Relaxed crystal structures

RuSi3 (I4/mmm), relaxed in r2SCAN:
{"group": "I4/mmm", "cell": {"a": 3.879, "c": 17.524}, "sites": [["Ru", "4e", 0, 0, 0.2303], ["Si", "4e", 0, 0, 0.4335], ["Si", "8g", 0, 0.5, 0.1532]]}

RuSi3 (Cmce), relaxed in r2SCAN:
{"group": "Cmce", "cell": {"a": 15.789, "b": 5.53, "c": 5.532}, "sites": [["Ru", "8d", 0.0852, 0, 0], ["Si", "8f", 0, 0.1475, 0.3525], ["Si", "16g", 0.1748, 0.2501, 0.2498]]}

RuSi3 (P-1), relaxed in r2SCAN:
{"group": "P-1", "cell": {"a": 6.466, "b": 8.193, "c": 18.587, "alpha": 89.8, "beta": 97.01, "gamma": 90.13}, "sites": [["Ru", "2i", 0.2889, -0.0009, 0.073], ["Ru", "2i", 0.3841, 0.5006, 0.0984], ["Ru", "2i", 0.8748, 0.8148, 0.065], ["Ru", "2i", 0.7956, 0.318, 0.1051], ["Ru", "2i", 0.0514, -0.0035, 0.265], ["Ru", "2i", 0.9626, 0.497, 0.2481], ["Ru", "2i", 0.4689, 0.177, 0.273], ["Ru", "2i", 0.5516, 0.6851, 0.2405], ["Si", "2i", 0.6464, 0.0552, 0.0508], ["Si", "2i", 0.6821, 0.5559, 0.0324], ["Si", "2i", 0.2046, 0.724, 0.027], ["Si", "2i", 0.1371, 0.2754, 0.0603], ["Si", "2i", -0.012, 0.0553, 0.136], ["Si", "2i", 0.0253, 0.5554, 0.1219], ["Si", "2i", 0.4678, 0.2239, 0.144], ["Si", "2i", 0.5355, 0.7742, 0.1129], ["Si", "2i", 0.3516, 0.9393, 0.2036], ["Si", "2i", 0.3166, 0.4475, 0.2223], ["Si", "2i", 0.8804, 0.7705, 0.199], ["Si", "2i", 0.8127, 0.2211, 0.2293], ["Si", "2i", 0.7001, 0.9465, 0.2896], ["Si", "2i", 0.6542, 0.4349, 0.3026], ["Si", "2i", 0.1445, 0.2654, 0.3081], ["Si", "2i", 0.2127, 0.7278, 0.2898], ["Si", "2i", 0.1137, -0.0157, 0.3975], ["Si", "2i", 0.1116, 0.5227, 0.3837], ["Si", "2i", 0.6251, 0.2497, 0.4024], ["Si", "2i", 0.6065, 0.7442, 0.3844], ["Si", "2i", 0.473, -0.0068, 0.4353], ["Si", "2i", 0.4746, 0.4994, 0.4354], ["Si", "2i", 0.9936, 0.2466, 0.4339], ["Si", "2i", 0.9585, 0.7448, 0.4397]]}

RuSi3 (P-1), relaxed in r2SCAN:
{"group": "P-1", "cell": {"a": 5.548, "b": 5.538, "c": 42.727, "alpha": 91.83, "beta": 87.85, "gamma": 89.66}, "sites": [["Ru", "2i", 0.9978, 0.2469, 0.0123], ["Ru", "2i", 0.4911, 0.2483, 0.0386], ["Ru", "2i", 0.4912, 0.7549, 0.0648], ["Ru", "2i", 0.9843, 0.7669, 0.0914], ["Ru", "2i", 0.9796, 0.2844, 0.1161], ["Ru", "2i", 0.4731, 0.2968, 0.1418], ["Ru", "2i", 0.4708, 0.8044, 0.1684], ["Ru", "2i", 0.9655, 0.8003, 0.1953], ["Ru", "2i", 0.9653, 0.2979, 0.2204], ["Ru", "2i", 0.4589, 0.3061, 0.2413], ["Si", "2i", 0.3234, 0.8935, 0.0161], ["Si", "2i", 0.6852, 0.5755, 0.015], ["Si", "2i", 0.1204, 0.4413, 0.0594], ["Si", "2i", 0.8608, -0.0628, 0.0441], ["Si", "2i", 0.2967, 0.094, 0.0885], ["Si", "2i", 0.6584, 0.4101, 0.0874], ["Si", "2i", 0.3062, 0.6425, 0.1197], ["Si", "2i", 0.6659, 0.9561, 0.1186], ["Si", "2i", 0.1063, 0.1074, 0.1629], ["Si", "2i", 0.8414, 0.6101, 0.1481], ["Si", "2i", 0.2853, 0.4708, 0.1914], ["Si", "2i", 0.6484, 0.1584, 0.1899], ["Si", "2i", 0.2793, 0.9475, 0.2254], ["Si", "2i", 0.6467, 0.6479, 0.2241], ["Si", "2i", 0.1446, 0.5887, 0.2556], ["Si", "2i", 0.7647, 0.0225, 0.2542], ["Si", "2i", 0.9395, 0.8185, 0.2959], ["Si", "2i", 0.4293, 0.3287, 0.2956], ["Si", "2i", 0.1776, 0.0827, 0.3267], ["Si", "2i", 0.6727, 0.5808, 0.3267], ["Si", "2i", 0.915, 0.3388, 0.3584], ["Si", "2i", 0.417, 0.8408, 0.3586], ["Si", "2i", 0.157, 0.5972, 0.3897], ["Si", "2i", 0.657, 0.0979, 0.39], ["Si", "2i", 0.8982, 0.8551, 0.4214], ["Si", "2i", 0.3975, 0.3558, 0.4214], ["Si", "2i", 0.1387, 0.1131, 0.4528], ["Si", "2i", 0.6387, 0.6133, 0.4528], ["Si", "2i", 0.8795, 0.371, 0.4843], ["Si", "2i", 0.3797, 0.8712, 0.4843]]}

Ru2Si3 (P21/c), relaxed in r2SCAN:
{"group": "P2_1/c", "cell": {"a": 5.584, "b": 5.583, "c": 8.798, "beta": 89.04}, "sites": [["Ru", "4e", -0.0012, 0.2435, 0.0589], ["Ru", "4e", 0.4967, 0.2393, 0.1861], ["Si", "4e", 0.327, 0.8894, 0.0781], ["Si", "4e", 0.6882, 0.5708, 0.0719], ["Si", "4e", 0.1313, 0.4248, 0.2878]]}

RuSi3 (P21), relaxed in r2SCAN:
{"group": "P2_1", "cell": {"a": 5.528, "b": 5.537, "c": 42.296, "beta": 90.94}, "sites": [["Ru", "2a", 0.5053, 0.7147, 0.0132], ["Ru", "2a", 0.0095, 0.7203, 0.0399], ["Ru", "2a", 0.0152, 0.2322, 0.0648], ["Ru", "2a", 0.5192, 0.238, 0.0914], ["Ru", "2a", 0.5306, 0.739, 0.1179], ["Ru", "2a", 0.0356, 0.7299, 0.1448], ["Ru", "2a", 0.0385, 0.2215, 0.1695], ["Ru", "2a", 0.5399, 0.2234, 0.1959], ["Ru", "2a", 0.5486, 0.7223, 0.2199], ["Ru", "2a", 0.0707, 0.7349, 0.2494], ["Si", "2a", 0.1327, 0.4027, 0.0077], ["Si", "2a", 0.6819, 0.365, 0.036], ["Si", "2a", 0.3206, 0.0479, 0.0371], ["Si", "2a", 0.343, 0.5881, 0.0687], ["Si", "2a", 0.7042, 0.9048, 0.0676], ["Si", "2a", 0.1558, 0.0494, 0.1125], ["Si", "2a", 0.8932, 0.5504, 0.097], ["Si", "2a", 0.7056, 0.0903, 0.1408], ["Si", "2a", 0.3473, 0.4025, 0.1414], ["Si", "2a", 0.3671, 0.8791, 0.1724], ["Si", "2a", 0.7235, 0.5578, 0.172], ["Si", "2a", 0.1886, 0.4865, 0.2087], ["Si", "2a", 0.911, 0.9184, 0.2041], ["Si", "2a", 0.72, 0.3809, 0.2473], ["Si", "2a", 0.3662, 0.0614, 0.2453], ["Si", "2a", 0.4753, 0.6639, 0.2775], ["Si", "2a", 0.9967, 0.1494, 0.2759], ["Si", "2a", 0.2161, 0.419, 0.3089], ["Si", "2a", 0.7313, 0.9111, 0.3089], ["Si", "2a", 0.4854, 0.1738, 0.3402], ["Si", "2a", 0.9784, 0.6662, 0.3419], ["Si", "2a", 0.7322, 0.4193, 0.3734], ["Si", "2a", 0.2375, 0.9215, 0.3723], ["Si", "2a", 0.4871, 0.6714, 0.4048], ["Si", "2a", 0.9896, 0.1686, 0.4045], ["Si", "2a", 0.241, 0.4205, 0.4364], ["Si", "2a", 0.7431, 0.9197, 0.4364], ["Si", "2a", 0.4966, 0.1708, 0.4681], ["Si", "2a", 0.9955, 0.6695, 0.4683], ["Si", "2a", 0.7493, 0.4202, 0.5001]]}

RuSi3 (C2/m), relaxed in r2SCAN:
{"group": "C2/m", "cell": {"a": 8.209, "b": 10.098, "c": 5.761, "beta": 102.16}, "sites": [["Ru", "4g", 0, 0.2325, 0], ["Ru", "4i", 0.1262, 0, 0.7131], ["Si", "8j", 0.0828, 0.3811, 0.3421], ["Si", "8j", 0.1389, 0.1419, 0.3883], ["Si", "8j", 0.2231, 0.3778, 0.9433]]}

RuSi3 (P1), relaxed in r2SCAN:
{"group": "P1", "cell": {"a": 6.506, "b": 6.524, "c": 30.274, "alpha": 87.06, "beta": 88.38, "gamma": 75.78}, "sites": [["Ru", "1a", 0.215, 0.215, 0], ["Ru", "1a", 0.1851, 0.8003, 0.0491], ["Ru", "1a", 0.6823, 0.2923, 0.0855], ["Ru", "1a", 0.7045, 0.6853, 0.1347], ["Ru", "1a", 0.2747, 0.2557, 0.135], ["Ru", "1a", 0.2969, 0.6492, 0.1841], ["Ru", "1a", 0.7935, 0.1402, 0.22], ["Ru", "1a", 0.1923, 0.1553, 0.27], ["Ru", "1a", 0.7677, 0.7226, 0.2701], ["Ru", "1a", 0.1808, 0.7354, 0.3195], ["Ru", "1a", 0.6605, 0.2318, 0.3497], ["Ru", "1a", 0.7851, 0.7852, -0.0003], ["Ru", "1a", 0.8154, 0.2004, 0.9504], ["Ru", "1a", 0.3177, 0.7071, 0.9142], ["Ru", "1a", 0.2961, 0.3138, 0.8656], ["Ru", "1a", 0.7239, 0.7455, 0.8643], ["Ru", "1a", 0.7054, 0.3515, 0.8144], ["Ru", "1a", 0.2016, 0.8555, 0.7797], ["Ru", "1a", 0.799, 0.8359, 0.7294], ["Ru", "1a", 0.2348, 0.277, 0.7345], ["Si", "1a", 0.8481, 0.4016, 0.0148], ["Si", "1a", 0.5946, 0.1475, 0.0148], ["Si", "1a", 0.5719, 0.6645, 0.0606], ["Si", "1a", 0.3171, 0.4103, 0.0607], ["Si", "1a", 0.071, 0.1614, 0.0742], ["Si", "1a", 0.8163, 0.9072, 0.0741], ["Si", "1a", 0.3398, 0.8788, 0.12], ["Si", "1a", 0.086, 0.6245, 0.12], ["Si", "1a", 0.8932, 0.316, 0.1497], ["Si", "1a", 0.6393, 0.062, 0.1497], ["Si", "1a", 0.163, 0.0335, 0.1958], ["Si", "1a", 0.9085, 0.7785, 0.1958], ["Si", "1a", 0.6613, 0.5315, 0.2089], ["Si", "1a", 0.4066, 0.2769, 0.2092], ["Si", "1a", 0.3861, 0.7933, 0.2552], ["Si", "1a", 0.1341, 0.5386, 0.2554], ["Si", "1a", 0.8238, 0.3439, 0.2831], ["Si", "1a", 0.5684, 0.083, 0.2842], ["Si", "1a", 0.5554, 0.5994, 0.3304], ["Si", "1a", 0.2897, 0.357, 0.3319], ["Si", "1a", 0.0331, 0.0946, 0.341], ["Si", "1a", 0.8089, 0.842, 0.3443], ["Si", "1a", 0.3126, 0.8049, 0.3943], ["Si", "1a", 0.8611, 0.3189, 0.4092], ["Si", "1a", 0.6974, 0.6852, 0.4076], ["Si", "1a", 0.2544, 0.1802, 0.4025], ["Si", "1a", 0.1952, 0.6813, 0.4626], ["Si", "1a", 0.7165, 0.1807, 0.4731], ["Si", "1a", 0.8216, 0.8108, 0.4705], ["Si", "1a", 0.343, 0.3095, 0.4684], ["Si", "1a", 0.8313, 0.2918, 0.5384], ["Si", "1a", 0.3255, 0.7918, 0.5272], ["Si", "1a", 0.2046, 0.1637, 0.5317], ["Si", "1a", 0.698, 0.6649, 0.5348], ["Si", "1a", 0.6957, 0.1565, 0.6041], ["Si", "1a", 0.192, 0.6493, 0.5907], ["Si", "1a", 0.3249, 0.2775, 0.5958], ["Si", "1a", 0.8208, 0.782, 0.599], ["Si", "1a", 0.8258, 0.2409, 0.6734], ["Si", "1a", 0.3301, 0.7591, 0.6526], ["Si", "1a", 0.704, 0.6454, 0.6662], ["Si", "1a", 0.1981, 0.1392, 0.6604], ["Si", "1a", 0.1521, 0.5984, 0.985], ["Si", "1a", 0.4057, 0.8526, 0.985], ["Si", "1a", 0.4286, 0.3353, 0.9393], ["Si", "1a", 0.6828, 0.5904, 0.939], ["Si", "1a", 0.9289, 0.8389, 0.9254], ["Si", "1a", 0.1846, 0.0923, 0.9259], ["Si", "1a", 0.6604, 0.1221, 0.8796], ["Si", "1a", 0.9132, 0.3762, 0.8795], ["Si", "1a", 0.1062, 0.6813, 0.8501], ["Si", "1a", 0.3585, 0.937, 0.8504], ["Si", "1a", 0.8353, 0.9677, 0.8029], ["Si", "1a", 0.0944, 0.2163, 0.8051], ["Si", "1a", 0.3351, 0.4712, 0.791], ["Si", "1a", 0.59, 0.7222, 0.7906], ["Si", "1a", 0.6141, 0.2057, 0.7434], ["Si", "1a", 0.8739, 0.4606, 0.7457], ["Si", "1a", 0.1646, 0.6451, 0.7153], ["Si", "1a", 0.4268, 0.9342, 0.7204]]}

RuSi3 (P-1), relaxed in r2SCAN:
{"group": "P-1", "cell": {"a": 6.535, "b": 8.072, "c": 19.791, "alpha": 90.34, "beta": 100.21, "gamma": 90.2}, "sites": [["Ru", "2i", 0.3014, 0.0008, 0.0694], ["Ru", "2i", 0.3967, 0.5009, 0.0921], ["Ru", "2i", 0.8887, 0.8173, 0.0604], ["Ru", "2i", 0.8129, 0.3165, 0.1023], ["Ru", "2i", 0.1051, 0.0099, 0.2492], ["Ru", "2i", 0.9982, 0.5109, 0.2304], ["Ru", "2i", 0.507, 0.1908, 0.2577], ["Ru", "2i", 0.5935, 0.6958, 0.2201], ["Si", "2i", 0.6547, 0.0553, 0.049], ["Si", "2i", 0.6865, 0.5552, 0.0314], ["Si", "2i", 0.2078, 0.7242, 0.024], ["Si", "2i", 0.1462, 0.2772, 0.058], ["Si", "2i", 0.0142, 0.0581, 0.1305], ["Si", "2i", 0.0457, 0.5582, 0.115], ["Si", "2i", 0.4915, 0.2275, 0.1378], ["Si", "2i", 0.556, 0.7783, 0.1046], ["Si", "2i", 0.3938, 0.9434, 0.1949], ["Si", "2i", 0.3572, 0.4623, 0.2129], ["Si", "2i", 0.9154, 0.7825, 0.1877], ["Si", "2i", 0.8449, 0.2275, 0.2234], ["Si", "2i", 0.7503, 0.9493, 0.2758], ["Si", "2i", 0.7043, 0.451, 0.2866], ["Si", "2i", 0.1909, 0.2877, 0.2887], ["Si", "2i", 0.2678, 0.7307, 0.2702], ["Si", "2i", 0.7817, 1.0011, 0.3967], ["Si", "2i", 0.7903, 0.494, 0.4049], ["Si", "2i", 0.2832, 0.2524, 0.4075], ["Si", "2i", 0.2872, 0.7505, 0.3932], ["Si", "2i", 0.466, -0.0004, 0.4385], ["Si", "2i", 0.4666, 0.503, 0.4398], ["Si", "2i", 0.9631, 0.2452, 0.4451], ["Si", "2i", 0.9685, 0.7518, 0.4334]]}

RuSi3 (C2/c), relaxed in r2SCAN:
{"group": "C2/c", "cell": {"a": 13.499, "b": 7.541, "c": 7.989, "beta": 123.64}, "sites": [["Ru", "4e", 0, 0.0951, 0.25], ["Ru", "8f", 0.1616, 0.4173, 0.7479], ["Si", "4e", 0, 0.762, 0.25], ["Si", "8f", 0.0249, 0.3341, 0.069], ["Si", "8f", 0.1181, 0.047, 0.0864], ["Si", "8f", 0.1643, 0.3257, 0.4495], ["Si", "8f", 0.2146, 0.3486, 0.0907]]}

TcSi3 (C2/c), relaxed in r2SCAN:
{"group": "C2/c", "cell": {"a": 14.299, "b": 7.19, "c": 8.163, "beta": 124.76}, "sites": [["Tc", "4e", 0, 0.1104, 0.25], ["Tc", "8f", 0.156, 0.3907, 0.7286], ["Si", "4e", 0, 0.768, 0.25], ["Si", "8f", 0.0314, 0.3395, 0.071], ["Si", "8f", 0.1253, 0.0097, 0.1141], ["Si", "8f", 0.1666, 0.333, 0.4371], ["Si", "8f", 0.199, 0.345, 0.0672]]}

TcSi3 (Cmce), relaxed in r2SCAN:
{"group": "Cmce", "cell": {"a": 16.101, "b": 5.558, "c": 5.552}, "sites": [["Tc", "8d", 0.085, 0, 0], ["Si", "8f", 0, 0.1488, 0.3514], ["Si", "16g", 0.1758, 0.2509, 0.2492]]}

RhSi3 (C2/c), relaxed in r2SCAN:
{"group": "C2/c", "cell": {"a": 13.542, "b": 7.659, "c": 7.959, "beta": 123.92}, "sites": [["Rh", "4e", 0, 0.0926, 0.25], ["Rh", "8f", 0.1595, 0.4188, 0.759], ["Si", "4e", 0, 0.764, 0.25], ["Si", "8f", 0.0305, 0.3285, 0.0673], ["Si", "8f", 0.1227, 0.0361, 0.0988], ["Si", "8f", 0.1616, 0.3247, 0.4554], ["Si", "8f", 0.2298, 0.3544, 0.1129]]}

RhSi3 (Cmce), relaxed in r2SCAN:
{"group": "Cmce", "cell": {"a": 15.552, "b": 5.58, "c": 5.58}, "sites": [["Rh", "8d", 0.0865, 0, 0], ["Si", "8f", 0, 0.1485, 0.3516], ["Si", "16g", 0.1747, 0.2413, 0.2575]]}
